Relaxed surfaces of Cs4CdHgSn2 (C2/m)

Miller indices refer to the conventional cell with roughly a = 8.7 Å, b = 11.9 Å, c = 7.0 Å, beta = 90.3°. A slab's termination, or an adsorbate's site, needn't be the most stable one. Unless it was free, the lattice is the bulk crystal's, which may come from another functional.

A (010) slab (3 Cd, 12 Cs, 3 Hg and 6 Sn atoms), relaxed in r2SCAN+rVV10:
24
Lattice="6.9945 0 0 0.0149 8.588 0 0 0 32.279" pbc="T T F"
Cs 1.783 2.649 8.181
Cs 5.226 5.939 8.181
Sn 5.254 2.144 10.141
Sn 1.756 6.444 10.141
Cd 0 0 10.282
Hg 3.497 0 10.301
Cs 1.769 3.024 12.206
Cs 5.24 5.564 12.206
Cs 5.232 1.315 14.13
Cs 1.777 7.273 14.13
Sn 1.75 2.161 16.139
Cd 0.007 4.294 16.139
Hg 3.505 4.294 16.139
Sn 5.259 6.427 16.139
Cs 5.232 1.315 18.149
Cs 1.777 7.273 18.149
Cs 1.769 3.024 20.073
Cs 5.24 5.564 20.073
Cd 0 0 21.997
Hg 3.497 0 21.978
Sn 5.254 2.144 22.138
Sn 1.756 6.444 22.138
Cs 1.783 2.649 24.098
Cs 5.226 5.939 24.098

A (110) slab (2 Cd, 8 Cs, 2 Hg and 4 Sn atoms), relaxed in r2SCAN+rVV10:
16
Lattice="6.9945 0 0 0.0074 7.34 0 0 0 30.1141" pbc="T T F"
Cs 5.068 3.076 8.589
Sn 5.251 6.596 10.046
Cs 1.733 0.803 10.183
Cd 0.025 5.074 11.531
Hg 3.5 5.109 11.589
Cs 5.24 1.796 12.984
Sn 1.749 3.692 13.18
Cs 1.767 0.037 14.894
Cs 5.242 4.988 15.221
Sn 5.26 1.332 16.934
Cs 1.769 3.228 17.131
Hg 3.517 7.255 18.525
Cd 6.992 7.29 18.583
Cs 5.277 4.221 19.932
Sn 1.766 5.768 20.068
Cs 1.941 1.948 21.526

A (130) slab (3 Cd, 12 Cs, 3 Hg and 6 Sn atoms), relaxed in r2SCAN+rVV10 with the first 8 atoms held:
24
Lattice="6.9945 0 0 0.0223 14.191 0 0 0 29.7056" pbc="T T F"
Sn 5.259 8.331 13.958
Cs 5.233 2.857 14.288
Cs 5.248 12.328 14.31
Hg 3.505 6.395 14.853
Cd 7.002 6.395 14.853
Cs 1.761 0.462 15.395
Cs 1.776 9.933 15.417
Sn 1.75 4.46 15.747
Cs 1.815 0.52 8.372
Sn 5.251 1.828 10.316
Cs 5.256 10.892 10.601
Hg 3.555 0.021 11.519
Cd 6.959 0.028 11.495
Cs 1.777 3.661 11.728
Cs 1.794 8.225 11.875
Sn 1.766 12.178 12.081
Sn 5.243 0.612 17.625
Cs 5.216 4.565 17.831
Cs 5.232 9.129 17.977
Cd 0.05 12.763 18.211
Hg 3.454 12.769 18.187
Cs 1.753 1.898 19.105
Sn 1.758 10.962 19.389
Cs 5.194 12.27 21.333

A (13-1) slab (8 Cd, 32 Cs, 8 Hg and 16 Sn atoms), relaxed in r2SCAN+rVV10:
64
Lattice="11.0666 0 0 2.1676 20.1721 0 0 0 29.1946" pbc="T T F"
Hg 11.278 17.683 9.005
Cs 1.939 6.717 9.236
Cs 5.387 2.492 9.305
Cs 6.83 12.497 9.303
Cs 3.558 16.356 9.418
Cs 6.761 7.408 9.628
Cs 7.774 17.514 9.681
Cs 11.097 13.775 9.905
Cs 9.934 3.613 9.979
Sn 9.63 9.896 10.019
Sn 3.99 10.04 10.042
Sn 8.323 0.103 10.098
Cd 1.244 10.131 10.123
Sn 4.896 20.004 10.087
Cd 2.16 20.077 10.071
Hg 2.157 2.096 11.533
Hg 3.394 12.259 11.539
Cd 4.366 4.426 12.709
Sn 7.111 4.56 12.717
Sn 8.187 14.639 12.71
Sn 1.607 4.489 12.769
Cs 9.982 7.359 12.78
Cd 5.447 14.471 12.777
Cs 11.067 17.402 12.779
Cs 5.597 0.45 12.871
Cs 6.824 10.509 12.86
Sn 2.685 14.525 12.934
Cs 3.258 8.101 13.319
Cs 4.284 18.162 13.408
Cs 9.826 1.508 13.54
Cs 10.925 11.68 13.486
Hg 6.623 6.566 14.615
Hg 7.695 16.665 14.58
Cs 2.324 1.551 15.655
Cs 3.393 11.551 15.708
Cs 10.034 5.069 15.787
Cs 11.06 15.13 15.875
Cs 6.553 2.609 16.324
Sn 11.633 8.706 16.26
Cs 7.494 12.722 16.335
Cs 3.251 5.829 16.416
Cd 8.871 8.76 16.418
Cs 4.336 15.873 16.414
Sn 12.711 18.743 16.426
Sn 6.131 8.593 16.485
Sn 7.207 18.671 16.478
Cd 9.952 18.805 16.486
Hg 9.993 0.963 17.661
Hg 10.924 10.972 17.656
Sn 3.827 2.956 19.096
Cd 1.092 3.154 19.124
Sn 9.422 3.227 19.107
Cd 2.008 13.1 19.072
Sn 10.328 13.191 19.153
Sn 4.688 13.335 19.176
Cs 4.384 19.618 19.215
Cs 3.221 9.456 19.289
Cs 6.544 5.718 19.514
Cs 7.557 15.823 19.566
Cs 10.76 6.875 19.777
Cs 6.763 0.567 19.89
Cs 7.488 10.734 19.891
Cs 12.379 16.514 19.959
Hg 3.04 5.549 20.19
